Relaxed structures: Cu2HgIn2S5

In Cu2HgIn2S5, every In atom was replaced by Al, Sc or Ga. Each began in the structure of Cu2HgIn2S5, and the atoms and the lattice relaxed within its symmetry.

Cu2HgIn2S5 (Cm), relaxed in PBEsol (GPAW):
{"group": "Cm", "cell": {"a": 20.552, "b": 3.942, "c": 5.562, "beta": 105.5}, "sites": [["Cu", "2a", 0.3092, 0.5, 0.8039], ["Cu", "2a", 0.4994, 0.5, 0.9983], ["Hg", "2a", 0.0982, 0.5, 0.5821], ["In", "2a", 0.2069, 0, 0.1885], ["In", "2a", 0.4048, 0, 0.3923], ["S", "2a", 0.0003, 0.5, 0.2035], ["S", "2a", 0.0972, 0, 0.8737], ["S", "2a", 0.2142, 0.5, 0.4725], ["S", "2a", 0.3057, 0, 0.0126], ["S", "2a", 0.4049, 0.5, 0.6679]]}

Cu2HgAl2S5 (Cm), relaxed in PBEsol (GPAW):
{"group": "Cm", "cell": {"a": 19.766, "b": 3.773, "c": 5.42, "beta": 105.53}, "sites": [["Al", "2a", 0.2102, 0, 0.1955], ["Al", "2a", 0.4025, 0, 0.3868], ["Cu", "2a", 0.3095, 0.5, 0.8008], ["Cu", "2a", 0.4973, 0.5, 0.9912], ["Hg", "2a", 0.0975, 0.5, 0.5847], ["S", "2a", 0.1056, 0, 0.9047], ["S", "2a", 0.2145, 0.5, 0.4462], ["S", "2a", 0.3058, 0, 0.0383], ["S", "2a", 0.4047, 0.5, 0.6335], ["S", "2a", 0.4934, 0, 0.2137]]}

Cu2HgSc2S5 (Cm), relaxed in PBEsol (GPAW):
{"group": "Cm", "cell": {"a": 20.476, "b": 3.976, "c": 5.414, "beta": 104.96}, "sites": [["Cu", "2a", 0.3091, 0.5, 0.805], ["Cu", "2a", 0.4971, 0.5, 0.9967], ["Hg", "2a", 0.0979, 0.5, 0.5886], ["S", "2a", 0.0005, 0.5, 0.2043], ["S", "2a", 0.0992, 0, 0.8834], ["S", "2a", 0.2136, 0.5, 0.4636], ["S", "2a", 0.3061, 0, 0.0172], ["S", "2a", 0.4042, 0.5, 0.6534], ["Sc", "2a", 0.2081, 0, 0.1933], ["Sc", "2a", 0.4051, 0, 0.3899]]}

Cu2HgGa2S5 (Cm), relaxed in PBEsol (GPAW):
{"group": "Cm", "cell": {"a": 19.878, "b": 3.795, "c": 5.46, "beta": 105.63}, "sites": [["Cu", "2a", 0.3094, 0.5, 0.8013], ["Cu", "2a", 0.4979, 0.5, 0.9941], ["Ga", "2a", 0.2095, 0, 0.1924], ["Ga", "2a", 0.4024, 0, 0.3881], ["Hg", "2a", 0.0986, 0.5, 0.583], ["S", "2a", 0.1033, 0, 0.8976], ["S", "2a", 0.2148, 0.5, 0.4523], ["S", "2a", 0.3055, 0, 0.0305], ["S", "2a", 0.4049, 0.5, 0.6435], ["S", "2a", 0.4945, 0, 0.2125]]}

Cu2HgGa2S5 (Cm), held on the lattice of Cu2HgIn2S5, relaxed in r2SCAN (VASP):
{"group": "Cm", "cell": {"a": 20.697, "b": 3.967, "c": 5.593, "beta": 105.39}, "sites": [["Cu", "2a", 0.005, 0, 0.0022], ["Cu", "2a", 0.1911, 0, 0.207], ["Ga", "2a", 0.0974, 0.5, 0.6159], ["Ga", "2a", 0.2884, 0.5, 0.8059], ["Hg", "2a", 0.4045, 0, 0.4083], ["S", "2a", 0.0063, 0.5, 0.784], ["S", "2a", 0.0949, 0, 0.3663], ["S", "2a", 0.1936, 0.5, 0.9621], ["S", "2a", 0.2855, 0, 0.558], ["S", "2a", 0.3922, 0.5, 0.0949]]}

Cu2HgGa2S5 (Cm), held on the lattice of Cu2HgIn2S5, relaxed in PBEsol (GPAW):
{"group": "Cm", "cell": {"a": 20.552, "b": 3.942, "c": 5.562, "beta": 105.5}, "sites": [["Cu", "2a", 0.0025, 0, 0.0014], ["Cu", "2a", 0.191, 0, 0.2034], ["Ga", "2a", 0.0974, 0.5, 0.613], ["Ga", "2a", 0.29, 0.5, 0.8085], ["Hg", "2a", 0.4022, 0, 0.4116], ["S", "2a", 0.0054, 0.5, 0.7856], ["S", "2a", 0.095, 0, 0.358], ["S", "2a", 0.1943, 0.5, 0.9687], ["S", "2a", 0.2858, 0, 0.5529], ["S", "2a", 0.3956, 0.5, 0.1016]]}
